Relaxed crystal structures

ZrMoN (P4/nmm), relaxed in PBEsol:
{"group": "P4/nmm", "origin": 2, "cell": {"a": 3.198, "c": 7.728}, "sites": [["Zr", "2c", 0.25, 0.25, 0.1546], ["Mo", "2c", 0.25, 0.25, 0.5845], ["N", "2c", 0.25, 0.25, 0.8637]]}
